Relaxed point defects in BaCaZnP2 (Cmc21)

Each is one defect in a periodic cell, named by the atoms that it adds and removes. Nearby atoms may have rearranged, and its site needn't be the most stable one. Unless it was free, the lattice is the bulk crystal's, which may come from another functional.

P in place of one Ba atom (Ba9Ca10P21Zn10, charge +1), loosely relaxed in r2SCAN+rVV10:
50
Lattice="-8.4092 0 6.9314 -2.1023 -8.4123 -6.9314 2.1023 -8.4123 6.9314" pbc="T T T"
Ca -2.101 -7.836 -4.769
P -4.194 -9.285 -3.367
Ba -2.056 -11.762 -3.136
P -2.146 -5.786 -2.899
Zn -4.268 -6.881 -2.423
Ca -6.316 -8.874 -1.382
Ca -2.126 -8.657 -1.36
P -8.573 -7.41 -0.032
Ba -4.132 -13.356 0.075
P -4.314 -7.429 0.083
Ba -2.086 -4.943 0.126
P -2.111 -10.917 0.289
P -6.334 -10.972 0.491
P 0.032 -2.644 0.568
Zn 0.004 -9.895 0.838
Zn -4.208 -9.862 0.985
Zn -2.02 -1.53 1.143
Zn -8.459 -9.951 1.181
Ca -2.115 -8.02 2.047
Ca -6.32 -7.976 2.1
Ba -2.056 -11.85 3.312
P 0.013 -9.36 3.484
P -4.198 -9.31 3.536
Ba -4.201 -3.401 3.474
P -8.421 -9.228 3.577
Ba -6.352 -11.772 3.685
P -4.228 -14.185 3.776
P -6.314 -5.759 3.813
P -2.083 -5.786 3.845
Zn -6.208 -15.445 4.319
Zn -0.077 -7.037 4.322
Zn -4.168 -6.896 4.419
Zn -8.4 -6.841 4.521
Ca -2.103 -8.86 5.497
Ca -6.272 -8.708 5.542
P -8.399 -14.566 6.558
Ba -6.282 -4.915 6.815
Ba -4.227 -13.314 6.869
P 0.179 -7.431 6.909
P -4.141 -7.43 7.014
P -8.37 -7.401 7.051
P -6.294 -10.962 7.173
P -2.055 -10.925 7.357
Zn -4.221 -9.862 7.857
Ca -6.3 -8.013 9.014
Ca -2.069 -8.036 8.995
Ba -6.422 -11.943 10.113
P -4.205 -9.371 10.432
P -6.311 -5.937 11.271
Ca -6.293 -9.074 12.432

P in place of one Ba atom (Ba9Ca10P21Zn10, charge -1), loosely relaxed in r2SCAN+rVV10:
50
Lattice="-8.4092 0 6.9314 -2.1023 -8.4123 -6.9314 2.1023 -8.4123 6.9314" pbc="T T T"
Ca -2.055 -7.627 -4.988
P -4.145 -9.271 -3.388
Ba -2.01 -11.796 -3.102
P -2.125 -5.768 -2.895
Zn -4.242 -6.878 -2.415
Ca -2.094 -8.669 -1.388
Ca -6.225 -8.925 -1.326
P -0.869 -14.265 -0.498
Ba -4.002 -13.402 0.025
P -8.292 -7.613 0.072
P -4.233 -7.435 0.094
Ba -2.075 -4.955 0.139
P -2.111 -10.865 0.351
P -6.25 -11.093 0.49
P 0.066 -2.66 0.528
Zn 0.019 -9.895 0.912
Zn -4.202 -9.885 0.997
Zn -8.387 -9.908 1.066
Zn -1.978 -1.516 1.14
Ca -2.125 -8.056 2.037
Ca -6.293 -7.987 2.098
Ba -2.075 -11.885 3.306
P 0.004 -9.357 3.541
Ba -4.184 -3.391 3.517
P -4.217 -9.335 3.553
P -8.413 -9.237 3.555
Ba -6.386 -11.833 3.658
P -4.227 -14.199 3.828
P -6.301 -5.752 3.835
P -2.129 -5.791 3.798
Zn -0.154 -7.024 4.308
Zn -4.193 -6.913 4.445
Zn -8.38 -6.863 4.502
Zn -6.207 -15.447 4.571
Ca -2.187 -8.925 5.535
Ca -6.297 -8.768 5.576
Ba -4.316 -13.409 6.939
P -0.093 -7.6 6.913
Ba -6.271 -4.965 6.858
P -4.19 -7.453 7.043
P -8.364 -7.421 7.063
P -6.303 -10.995 7.26
P -2.072 -10.98 7.402
Zn -4.239 -9.889 7.937
Ca -2.113 -8.034 9.038
Ca -6.301 -7.986 9.083
Ba -6.393 -11.881 10.258
P -4.198 -9.377 10.491
P -6.326 -5.971 11.255
Ca -6.26 -8.866 12.541

P in place of one Ba atom (Ba9Ca10P21Zn10, charge -3), loosely relaxed in r2SCAN+rVV10:
50
Lattice="-8.4092 0 6.9314 -2.1023 -8.4123 -6.9314 2.1023 -8.4123 6.9314" pbc="T T T"
Ca -2.044 -7.629 -4.87
P -4.155 -9.235 -3.402
Ba -1.982 -11.798 -3.077
P -2.047 -5.769 -2.73
Zn -4.232 -6.853 -2.413
Ca -6.297 -8.805 -1.364
Ca -2.102 -8.611 -1.404
Ba -4.158 -13.414 -0.034
P -8.374 -7.541 0.064
P -4.256 -7.405 0.101
P -2.166 -10.81 0.235
Ba -2.044 -4.965 0.239
P -6.303 -11.011 0.426
P 0.063 -2.638 0.516
P -1.396 -14.171 0.641
Zn 0.003 -9.958 0.887
Zn -4.231 -9.851 0.947
Zn -8.417 -9.853 1.05
Zn -2.012 -1.467 1.099
Ca -2.088 -8.1 2.035
Ca -6.302 -7.965 2.096
Ba -2.003 -12.066 3.07
P -4.193 -9.362 3.511
P 0.009 -9.446 3.479
Ba -6.373 -11.833 3.628
P -8.387 -9.249 3.557
Ba -4.15 -3.378 3.583
P -2.069 -5.819 3.773
P -4.257 -14.196 3.873
P -6.256 -5.764 3.902
Zn 0.032 -6.998 4.337
Zn -6.34 -15.334 4.473
Zn -4.132 -6.947 4.452
Zn -8.327 -6.867 4.581
Ca -2.099 -9.008 5.494
Ca -6.266 -8.81 5.544
P -0.069 -7.626 6.806
Ba -4.307 -13.386 6.906
P -8.347 -7.481 7.045
P -4.16 -7.528 6.976
Ba -6.257 -5.021 7.073
P -6.274 -11.006 7.25
P -2.068 -11.051 7.429
Zn -4.175 -9.91 7.919
Ca -6.284 -8.114 8.995
Ca -2.036 -7.943 8.971
Ba -6.375 -11.907 10.262
P -4.161 -9.358 10.461
P -6.304 -5.879 10.668
Ca -6.249 -8.881 12.499

P in place of one Ba atom (Ba9Ca10P21Zn10, charge -2, atomic moments summing to 0.5 μB), loosely relaxed in r2SCAN+rVV10:
50
Lattice="-8.4092 0 6.9314 -2.1023 -8.4123 -6.9314 2.1023 -8.4123 6.9314" pbc="T T T"
Ca -1.994 -7.756 -4.842
P -4.16 -9.298 -3.402
Ba -1.964 -11.759 -3.265
P -2.024 -5.777 -2.793
Zn -4.208 -6.878 -2.48
Ca -6.286 -8.797 -1.369
Ca -2.082 -8.653 -1.418
P -8.385 -7.531 0.074
P -4.215 -7.462 0.089
P -2.082 -10.892 0.234
Ba -2.069 -4.974 0.205
P -6.279 -11.019 0.426
P 0.056 -2.633 0.458
Zn 0.043 -9.938 0.817
Zn -4.188 -9.881 0.91
Zn -8.4 -9.868 1.019
Zn -2.031 -1.502 1.103
P -1.975 -14.54 1.378
Ca -2.066 -8.107 2.01
Ca -6.273 -7.998 2.081
Ba -2.065 -11.956 3.189
P -4.169 -9.357 3.507
P 0.023 -9.367 3.54
Ba -4.192 -3.363 3.506
Ba -6.339 -11.847 3.625
P -8.36 -9.26 3.554
P -2.066 -5.794 3.66
P -6.253 -5.767 3.86
P -4.259 -14.199 3.972
Zn 0.023 -6.946 4.254
Zn -4.12 -6.918 4.387
Zn -6.343 -15.325 4.511
Zn -8.313 -6.858 4.564
Ca -2.12 -8.956 5.497
Ca -6.226 -8.783 5.536
Ba -2.05 -4.891 6.708
P -0.012 -7.601 6.834
Ba -4.281 -13.407 6.999
P -8.331 -7.482 7.025
P -4.115 -7.457 6.96
Ba -6.259 -4.996 7.027
P -6.253 -10.987 7.261
P -2.07 -11.029 7.376
Zn -4.171 -9.893 7.919
Ca -6.268 -8.058 8.989
Ca -2.091 -7.92 9.024
Ba -6.346 -11.877 10.303
P -4.168 -9.339 10.461
P -6.305 -5.84 10.726
Ca -6.231 -8.867 12.481

P in place of one Ca atom (Ba10Ca9P21Zn10, charge +1), loosely relaxed in r2SCAN+rVV10:
50
Lattice="-8.4092 0 6.9314 -2.1023 -8.4123 -6.9314 2.1023 -8.4123 6.9314" pbc="T T T"
P -2.098 -8.047 -4.322
P -3.947 -9.141 -3.553
P -2.09 -6.048 -3.173
Zn -4.294 -6.838 -2.374
Ca -6.265 -8.855 -1.389
Ca -2.088 -8.812 -1.311
Ba -4.167 -13.426 -0.026
P -8.293 -7.523 -0.012
Ba -2.091 -5.002 0.036
P -4.201 -7.488 0.063
P 0.012 -7.486 0.084
Ba -0.002 -13.696 0.288
P 0.018 -2.666 0.334
P -2.082 -11.051 0.37
P -6.298 -11.029 0.403
Zn -8.473 -9.844 0.873
Zn -2.032 -1.436 0.868
Zn -4.215 -9.935 0.985
Zn 0.002 -9.943 1.01
Ca -6.323 -7.962 2.031
Ca -2.112 -8.016 2.079
P -8.642 -9.143 3.388
Ba -6.384 -11.837 3.549
Ba -2.12 -11.811 3.455
P -4.271 -9.332 3.516
P -0.003 -9.342 3.524
Ba 0.019 -3.468 3.506
Ba -8.413 -3.359 3.511
Ba -4.178 -3.409 3.471
P -4.219 -14.167 3.797
P -6.295 -5.755 3.841
P -2.125 -5.788 3.789
Zn -4.207 -6.91 4.445
Zn -6.27 -15.349 4.456
Zn -0.031 -6.94 4.462
Zn -8.299 -6.841 4.594
Ca -2.148 -8.871 5.527
Ca -6.302 -8.827 5.58
Ba -4.218 -13.392 6.921
P -0.107 -7.522 6.914
P -4.231 -7.511 6.983
Ba -6.27 -4.993 6.967
P -6.332 -11.056 7.293
P -2.076 -11.031 7.33
Zn -4.215 -9.923 7.912
Ca -2.095 -7.967 8.949
Ca -6.297 -7.989 9.043
P -4.141 -9.333 10.447
P -6.316 -5.816 10.853
Ca -6.301 -8.769 12.543

P in place of one Ca atom (Ba10Ca9P21Zn10, charge -1), loosely relaxed in r2SCAN+rVV10:
50
Lattice="-8.4092 0 6.9314 -2.1023 -8.4123 -6.9314 2.1023 -8.4123 6.9314" pbc="T T T"
P -3.039 -8.104 -5.201
P -4.107 -9.118 -3.503
Ba -2.042 -11.777 -3.442
P -2.095 -5.689 -2.958
Zn -4.173 -6.803 -2.411
Ca -6.272 -8.796 -1.386
Ca -2.037 -8.728 -1.43
Ba -4.196 -13.331 0.003
P -8.315 -7.501 0.02
Ba -6.296 -5.006 0.045
P -4.19 -7.515 0.089
Ba -2.059 -5.072 0.085
P 0.071 -2.802 0.235
P -6.285 -11.003 0.374
P -2.049 -11.013 0.356
Ba 0.002 -13.673 0.512
Zn -1.983 -1.712 0.811
Zn -4.181 -9.929 0.941
Zn 0.037 -9.904 0.98
Zn -8.645 -9.728 1.085
Ca -6.302 -8.05 2.053
Ca -2.09 -8.032 2.069
Ba -6.345 -11.818 3.532
Ba -2.101 -11.793 3.515
P -8.395 -9.297 3.527
P -4.192 -9.325 3.532
Ba -4.176 -3.374 3.492
P 0.019 -9.299 3.557
Ba -8.411 -3.369 3.589
P -4.197 -14.169 3.843
P -6.286 -5.767 3.781
P -2.093 -5.787 3.85
Zn -8.416 -6.899 4.297
Zn 0.015 -6.909 4.308
Zn -4.211 -6.926 4.407
Zn -6.278 -15.326 4.496
Ca -6.321 -8.84 5.548
Ca -2.148 -8.84 5.531
Ba -6.227 -5.019 6.905
P -8.362 -7.505 7.031
P -4.221 -7.511 6.995
P -0.174 -7.45 6.958
P -6.297 -11.066 7.321
P -2.066 -11.014 7.337
Zn -4.224 -9.907 7.946
Ca -2.113 -7.969 8.994
Ca -6.284 -7.964 9.058
P -4.175 -9.307 10.481
P -6.31 -5.783 10.904
Ca -6.321 -8.76 12.611

P in place of one Ca atom (Ba10Ca9P21Zn10, charge -3), loosely relaxed in r2SCAN+rVV10:
50
Lattice="-8.4092 0 6.9314 -2.1023 -8.4123 -6.9314 2.1023 -8.4123 6.9314" pbc="T T T"
Zn -3.974 -7.019 -3.384
Ba -1.984 -11.814 -3.31
P -4.208 -9.607 -3.155
P -2.042 -5.696 -2.971
Ca -6.179 -8.779 -1.358
Ca -2.145 -8.699 -1.397
Ba -4.363 -13.125 -0.117
Ba -6.226 -5.061 -0.062
P -8.289 -7.47 -0.007
P 0.031 -7.528 0.145
Ba -2.062 -5.065 0.121
P -4.177 -7.524 0.259
Ba 0.039 -13.61 0.424
P 0.058 -2.763 0.401
P -2.059 -10.984 0.456
P -6.392 -10.911 0.542
Zn 0.042 -9.918 1.016
Zn -4.207 -9.86 1.076
Zn -8.597 -9.731 1.131
P -1.347 -16.284 1.285
Zn -1.919 -1.738 1.34
Ca -2.079 -8.071 2.105
Ca -6.32 -8.032 2.102
Ba -4.247 -3.428 3.439
Ba -6.295 -11.837 3.592
Ba -2.076 -11.826 3.559
P -4.185 -9.363 3.632
P -8.402 -9.288 3.584
P 0.052 -9.318 3.593
Ba -8.386 -3.37 3.618
P -4.119 -14.25 3.707
P -2.119 -5.782 3.739
P -6.305 -5.792 3.871
Zn -8.423 -6.925 4.308
Zn 0.05 -6.868 4.252
Zn -6.218 -15.391 4.425
Zn -4.2 -6.941 4.437
Ca -2.086 -8.792 5.54
Ca -6.339 -8.828 5.582
P -0.335 -6.932 6.615
P -4.23 -7.513 6.992
Ba -6.257 -5.028 7.019
P -6.264 -11.083 7.339
P -2.014 -10.981 7.334
Zn -4.188 -9.933 7.934
Ca -2.034 -8.061 8.873
Ca -6.254 -8.019 9.061
P -4.158 -9.332 10.482
P -6.218 -5.798 10.772
Ca -6.395 -8.721 12.734

P in place of one Ca atom (Ba10Ca9P21Zn10, charge -2, atomic moments summing to 0.5 μB), loosely relaxed in r2SCAN+rVV10:
50
Lattice="-8.4092 0 6.9314 -2.1023 -8.4123 -6.9314 2.1023 -8.4123 6.9314" pbc="T T T"
Ba -1.999 -11.809 -3.303
P -4.213 -9.499 -3.266
Zn -4.006 -6.938 -3.331
P -2.04 -5.679 -2.972
Ca -6.191 -8.753 -1.363
Ca -2.136 -8.674 -1.415
Ba -4.35 -13.198 -0.027
P -8.313 -7.473 0.011
Ba -6.215 -5.049 -0.045
P 0.031 -7.518 0.132
Ba -2.063 -5.07 0.106
P -4.178 -7.525 0.24
Ba 0.069 -13.57 0.417
P -2.064 -10.992 0.408
P 0.068 -2.778 0.394
P -6.372 -10.927 0.488
Zn -4.206 -9.869 1.041
Zn 0.035 -9.9 0.992
Zn -8.581 -9.745 1.123
Zn -1.915 -1.781 1.276
P -1.258 -16.312 1.382
Ca -2.089 -8.056 2.103
Ca -6.311 -8.031 2.099
Ba -4.237 -3.43 3.47
Ba -6.308 -11.821 3.574
Ba -2.065 -11.794 3.552
P -4.19 -9.363 3.614
P -8.404 -9.289 3.575
P 0.043 -9.32 3.572
Ba -8.395 -3.374 3.602
P -4.141 -14.236 3.704
P -2.11 -5.784 3.796
P -6.294 -5.79 3.859
Zn -8.415 -6.919 4.292
Zn 0.031 -6.903 4.266
Zn -6.247 -15.389 4.441
Zn -4.199 -6.941 4.442
Ca -2.105 -8.815 5.531
Ca -6.334 -8.827 5.576
P -0.277 -7.042 6.7
P -4.217 -7.515 7.004
Ba -6.258 -5.034 6.99
P -6.262 -11.079 7.334
P -2.012 -10.977 7.355
Zn -4.201 -9.936 7.936
Ca -2.076 -8.08 8.912
Ca -6.264 -8.007 9.059
P -4.173 -9.327 10.496
P -6.251 -5.801 10.823
Ca -6.388 -8.75 12.707

P in place of one Zn atom (Ba10Ca10P21Zn9, charge +3), loosely relaxed in r2SCAN+rVV10:
50
Lattice="-8.4092 0 6.9314 -2.1023 -8.4123 -6.9314 2.1023 -8.4123 6.9314" pbc="T T T"
Ca -2.143 -8.051 -4.897
P -4.2 -9.354 -3.415
P -2.113 -5.833 -3.073
Zn -4.22 -6.946 -2.5
Ca -6.285 -8.861 -1.397
Ca -2.1 -8.792 -1.448
Ba -4.114 -13.387 0.042
P -8.402 -7.528 0.058
P -4.207 -7.489 0.057
Ba -2.082 -5.033 0.065
P -0.009 -7.735 0.237
P 0.012 -2.638 0.323
P -6.236 -11.057 0.389
P -1.844 -10.871 0.52
Zn -2.125 -1.52 0.932
Zn -8.394 -9.909 0.955
Zn -4.245 -9.823 1.055
P -0.001 -9.778 1.14
Ca -6.301 -7.987 2.062
Ca -2.221 -7.937 2.131
P 0.004 -9.392 3.374
Ba 0 -3.398 3.42
Ba -6.337 -11.837 3.485
P -8.404 -9.331 3.486
P -4.22 -9.343 3.547
Ba -4.213 -3.423 3.464
Ba -2.147 -11.876 3.616
Ba -8.392 -3.45 3.615
P -4.215 -14.202 3.86
P -6.326 -5.832 3.908
P -2.107 -5.782 3.883
Zn -8.426 -6.942 4.098
Zn -6.269 -15.341 4.464
Zn -4.198 -6.921 4.487
Zn 0.002 -6.829 4.479
Ca -6.322 -8.777 5.506
Ca -2.134 -8.824 5.53
P -0.004 -7.558 6.918
Ba -8.375 -13.495 6.992
Ba -4.275 -13.434 6.971
P -4.183 -7.492 6.996
Ba -6.272 -5.007 7.007
P -2.135 -11.06 7.263
P -6.529 -10.882 7.442
Zn -4.157 -9.832 7.972
Ca -2.062 -7.977 9.017
Ca -6.182 -7.941 9.054
P -4.173 -9.337 10.457
P -6.314 -5.795 10.81
Ca -6.262 -8.818 12.445

P in place of one Zn atom (Ba10Ca10P21Zn9, charge +1), loosely relaxed in r2SCAN+rVV10:
50
Lattice="-8.4092 0 6.9314 -2.1023 -8.4123 -6.9314 2.1023 -8.4123 6.9314" pbc="T T T"
Ca -2.098 -8.009 -4.862
P -4.197 -9.33 -3.406
P -2.119 -5.81 -3.083
Zn -4.217 -6.929 -2.501
Ca -6.296 -8.845 -1.386
Ca -2.111 -8.807 -1.422
Ba -4.209 -13.427 0.028
P 0.011 -7.49 0.044
Ba -6.294 -5.035 0.025
Ba -2.104 -5.011 0.033
P -8.404 -7.507 0.067
P -4.204 -7.506 0.073
P -6.289 -11.053 0.387
P -2.089 -10.993 0.43
P 0.018 -2.624 0.373
Zn -8.397 -9.904 0.986
Zn -4.236 -9.881 1.022
P -0.038 -9.858 1.046
Zn -2.089 -1.497 0.97
Ca -6.316 -7.987 2.088
Ca -2.138 -7.975 2.095
Ba -6.342 -11.83 3.481
P -8.404 -9.327 3.533
P -4.209 -9.33 3.535
P 0.002 -9.35 3.541
Ba -4.197 -3.422 3.486
Ba -0.01 -3.416 3.451
Ba -2.125 -11.848 3.562
Ba -8.411 -3.427 3.562
P -4.224 -14.206 3.852
P -6.302 -5.801 3.856
P -2.101 -5.798 3.86
Zn -8.399 -6.912 4.405
Zn -4.195 -6.92 4.45
Zn -6.293 -15.341 4.456
Zn 0.006 -6.892 4.489
Ca -6.286 -8.827 5.532
Ca -2.114 -8.822 5.55
Ba -8.395 -13.432 6.971
P -4.198 -7.509 6.996
P 0.008 -7.51 6.985
Ba -6.315 -4.989 6.955
P -2.086 -11.028 7.307
P -6.286 -11.012 7.366
Zn -4.151 -9.878 7.934
Ca -6.259 -7.988 9.013
Ca -2.079 -7.987 9.01
P -4.185 -9.326 10.459
P -6.318 -5.807 10.792
Ca -6.279 -8.828 12.479

P in place of one Zn atom (Ba10Ca10P21Zn9, charge +2, atomic moments summing to 0.5 μB), loosely relaxed in r2SCAN+rVV10:
50
Lattice="-8.4092 0 6.9314 -2.1023 -8.4123 -6.9314 2.1023 -8.4123 6.9314" pbc="T T T"
Ca -2.13 -8.032 -4.886
P -4.202 -9.341 -3.415
P -2.111 -5.822 -3.07
Zn -4.218 -6.941 -2.497
Ca -6.291 -8.852 -1.389
Ca -2.112 -8.811 -1.43
Ba -4.164 -13.391 0.025
Ba 0.012 -13.426 0.048
P -8.409 -7.51 0.068
P -4.211 -7.491 0.061
Ba -2.093 -5.039 0.064
P 0.006 -7.701 0.204
P 0.014 -2.636 0.338
P -6.286 -11.057 0.383
P -2.028 -10.925 0.48
Zn -2.103 -1.514 0.94
Zn -8.403 -9.91 0.963
Zn -4.24 -9.878 1.026
P -0.005 -9.81 1.118
Ca -6.3 -8 2.068
Ca -2.212 -7.962 2.116
P 0.009 -9.349 3.424
Ba -6.333 -11.83 3.48
P -8.407 -9.332 3.506
P -4.22 -9.338 3.547
Ba -4.212 -3.42 3.475
Ba -0.006 -3.402 3.451
Ba -2.135 -11.851 3.588
Ba -8.391 -3.426 3.6
P -4.216 -14.201 3.86
P -6.324 -5.826 3.891
P -2.112 -5.786 3.861
Zn -8.42 -6.946 4.191
Zn -6.275 -15.334 4.473
Zn -4.199 -6.925 4.471
Zn 0.001 -6.856 4.466
Ca -6.3 -8.806 5.522
Ca -2.119 -8.822 5.532
P 0.005 -7.534 6.939
Ba -4.246 -13.424 6.965
P -4.18 -7.493 6.993
Ba -6.295 -5.014 6.991
P -2.093 -11.049 7.277
P -6.361 -10.916 7.422
Zn -4.14 -9.859 7.944
Ca -6.179 -7.955 9.046
Ca -2.067 -7.975 9.01
P -4.165 -9.328 10.465
P -6.313 -5.792 10.811
Ca -6.269 -8.817 12.455

Ba in place of one P atom (Ba11Ca10P19Zn10, charge +1), loosely relaxed in r2SCAN+rVV10:
50
Lattice="-8.4092 0 6.9314 -2.1023 -8.4123 -6.9314 2.1023 -8.4123 6.9314" pbc="T T T"
Ca -2.097 -7.825 -4.802
P -4.211 -9.224 -3.37
Ba -2.12 -11.784 -3.335
P -2.114 -5.612 -2.956
Zn -4.209 -6.866 -2.478
Ca -2.083 -8.764 -1.415
Ca -6.355 -8.747 -1.389
P -2.184 -11.053 0.111
P 0.001 -7.564 0.08
P -4.187 -7.49 0.052
P -8.334 -7.315 0.148
Ba -2.038 -5.144 0.344
P -6.347 -10.968 0.36
P 0.007 -2.486 0.445
Zn -4.221 -9.884 0.832
Zn 0.031 -10.142 1.041
Zn -8.399 -9.796 1.058
Zn -2.058 -1.389 1.189
Ca -1.954 -8.179 2.101
Ca -6.251 -7.944 2.057
Ba -2.318 -11.971 3.017
Ba -6.387 -11.746 3.507
P -4.122 -9.357 3.479
P -8.414 -9.221 3.509
Ba -4.209 -3.363 3.567
P -4.253 -14.204 3.753
P -2.077 -5.828 3.798
P -6.264 -5.809 3.901
Zn -6.323 -15.245 4.28
Zn -4.185 -6.885 4.28
Zn -0.008 -7.112 4.443
Zn -8.411 -6.841 4.502
Ba 0.1 -10.683 4.997
Ca -6.291 -8.724 5.484
Ca -2.317 -8.612 5.628
Ba -4.042 -13.349 6.727
Ba -8.423 -13.361 6.842
Ba -2.18 -5.009 6.875
P -6.191 -11.05 6.985
P -0.014 -7.477 6.987
Ba -6.37 -4.961 7.005
P -4.303 -7.459 7.081
P -2.024 -10.92 7.352
Zn -4.251 -9.851 7.82
Ca -6.464 -8.071 9.034
Ca -2.143 -8.011 9.003
Ba -6.075 -12.059 9.833
P -4.32 -9.354 10.466
P -6.361 -5.816 10.752
Ca -6.076 -8.554 12.6

Ba in place of one P atom (Ba11Ca10P19Zn10, charge +3), loosely relaxed in r2SCAN+rVV10:
50
Lattice="-8.4092 0 6.9314 -2.1023 -8.4123 -6.9314 2.1023 -8.4123 6.9314" pbc="T T T"
Ca -2.091 -7.845 -4.791
P -4.22 -9.241 -3.352
Ba -2.104 -11.78 -3.326
P -2.116 -5.613 -2.931
Zn -4.234 -6.86 -2.436
Ca -6.356 -8.772 -1.374
Ca -2.139 -8.736 -1.434
P 0.002 -7.564 0.058
P -4.202 -7.497 0.073
P -8.351 -7.368 0.145
P -2.09 -11.006 0.248
P -6.314 -11 0.375
Zn 0.042 -9.977 0.433
Ba -2.064 -5.178 0.431
P 0.019 -2.528 0.477
Zn -4.238 -9.876 0.889
Zn -8.391 -9.822 1.072
Zn -2.068 -1.398 1.236
Ca -1.994 -8.216 2.066
Ca -6.273 -7.96 2.063
Ba -8.151 -3.667 3.037
Ba -2.391 -12.015 3.142
Ba -6.404 -11.784 3.499
P -4.137 -9.376 3.49
P -8.413 -9.238 3.541
Ba -4.174 -3.375 3.604
P -4.27 -14.225 3.805
P -2.047 -5.874 3.787
P -6.256 -5.825 3.901
Zn -4.164 -6.884 4.242
Zn -6.326 -15.284 4.329
Zn 0.021 -7.101 4.421
Zn -8.405 -6.87 4.49
Ba 0.054 -10.819 5.194
Ca -6.223 -8.709 5.462
Ca -2.326 -8.633 5.612
Ba -8.413 -13.423 6.837
Ba -4.09 -13.377 6.803
Ba -2.132 -5.011 6.856
P -0.009 -7.563 6.965
Ba -6.349 -4.965 6.997
P -6.254 -11.018 7.095
P -4.277 -7.44 7.092
P -2.071 -10.941 7.387
Zn -4.243 -9.83 7.896
Ca -6.403 -8.052 9.01
Ca -2.145 -7.994 9.013
P -4.303 -9.362 10.465
P -6.355 -5.842 10.749
Ca -6.076 -8.629 12.588

Ba in place of one P atom (Ba11Ca10P19Zn10, charge +5), loosely relaxed in r2SCAN+rVV10:
50
Lattice="-8.4092 0 6.9314 -2.1023 -8.4123 -6.9314 2.1023 -8.4123 6.9314" pbc="T T T"
Ca -2.058 -8.127 -4.757
Ba -2.099 -11.804 -3.422
P -4.251 -9.34 -3.391
P -2.123 -5.802 -3.076
Zn -4.298 -6.942 -2.536
Ca -6.336 -8.907 -1.377
Ca -2.315 -8.7 -1.351
Ba -2.073 -4.932 -0.054
P -4.343 -7.459 0.032
Ba -6.337 -5.044 0.077
Ba -4.194 -13.346 0.184
P -8.387 -7.563 0.188
P 0.009 -7.539 0.209
Ba 0.035 -13.511 0.339
P -2.017 -10.996 0.448
P -0.003 -2.601 0.387
P -6.281 -11.027 0.51
Zn -8.396 -9.963 0.791
Zn -4.181 -9.862 0.981
Zn -2.131 -1.517 1.005
Ca -2.454 -7.614 1.975
Ca -6.33 -8.115 2.135
Ba 0.034 -9.665 2.395
P -4.02 -9.307 3.524
Ba -4.152 -3.443 3.453
Ba -6.35 -11.826 3.636
Ba -8.176 -3.656 3.566
Ba -2.353 -12.01 3.662
P -4.306 -14.268 3.873
P -8.405 -9.349 3.899
P -6.251 -5.917 3.918
P -2.015 -5.802 3.995
Zn -4.111 -6.844 4.541
Zn -6.299 -15.339 4.615
Zn -8.413 -6.949 4.58
Zn 0.02 -6.618 4.855
Ca -2.15 -8.759 5.634
Ca -6.089 -8.665 5.559
Zn -8.411 -10.143 6.243
Ba -6.296 -4.915 6.931
P -0.003 -7.582 7.034
P -4.105 -7.414 7.01
P -6.355 -11.009 7.288
P -2.121 -11.022 7.281
Zn -4.24 -9.887 7.89
Ca -2.136 -8.058 9.045
Ca -5.937 -7.578 8.984
P -4.381 -9.358 10.458
P -6.328 -5.825 11.03
Ca -6.232 -8.745 12.59

Ba in place of one P atom (Ba11Ca10P19Zn10, charge -1), loosely relaxed in r2SCAN+rVV10:
50
Lattice="-8.4092 0 6.9314 -2.1023 -8.4123 -6.9314 2.1023 -8.4123 6.9314" pbc="T T T"
Ca -2.087 -7.839 -4.793
P -4.183 -9.263 -3.379
Ba -2.108 -11.783 -3.328
P -2.095 -5.623 -2.961
Zn -4.193 -6.87 -2.518
Ca -6.337 -8.754 -1.395
Ca -2.077 -8.769 -1.406
Ba -0.017 -13.388 -0.051
P -2.175 -11.063 0.111
P 0.003 -7.556 0.098
P -4.18 -7.512 0.059
P -8.339 -7.35 0.134
Ba -2.061 -5.133 0.335
P -6.355 -10.982 0.37
P 0.015 -2.499 0.442
Zn -4.218 -9.92 0.865
Zn -8.401 -9.805 1.046
Zn 0.032 -10.19 1.073
Zn -2.054 -1.412 1.169
Ca -1.967 -8.186 2.122
Ca -6.252 -7.962 2.061
Ba -2.323 -11.95 3.078
Ba -6.388 -11.764 3.527
P -4.17 -9.381 3.483
P -8.404 -9.222 3.516
Ba -4.181 -3.346 3.545
P -4.25 -14.223 3.78
P -2.1 -5.84 3.832
P -6.263 -5.821 3.896
Zn -6.328 -15.241 4.338
Zn -4.192 -6.862 4.352
Zn -0.014 -7.107 4.454
Zn -8.411 -6.843 4.505
Ba 0.078 -10.86 4.957
Ca -6.3 -8.747 5.488
Ca -2.3 -8.652 5.615
Ba -4.074 -13.361 6.786
Ba -2.176 -5.003 6.911
P -6.207 -11.064 7.009
P -0.015 -7.485 6.997
Ba -6.38 -4.982 7.004
P -4.296 -7.473 7.081
P -2.043 -10.933 7.368
Zn -4.248 -9.87 7.84
Ca -2.127 -8.016 9.005
Ca -6.462 -8.108 9.06
Ba -6.029 -12.001 9.924
P -4.25 -9.336 10.483
P -6.387 -5.833 10.769
Ca -6.115 -8.594 12.577
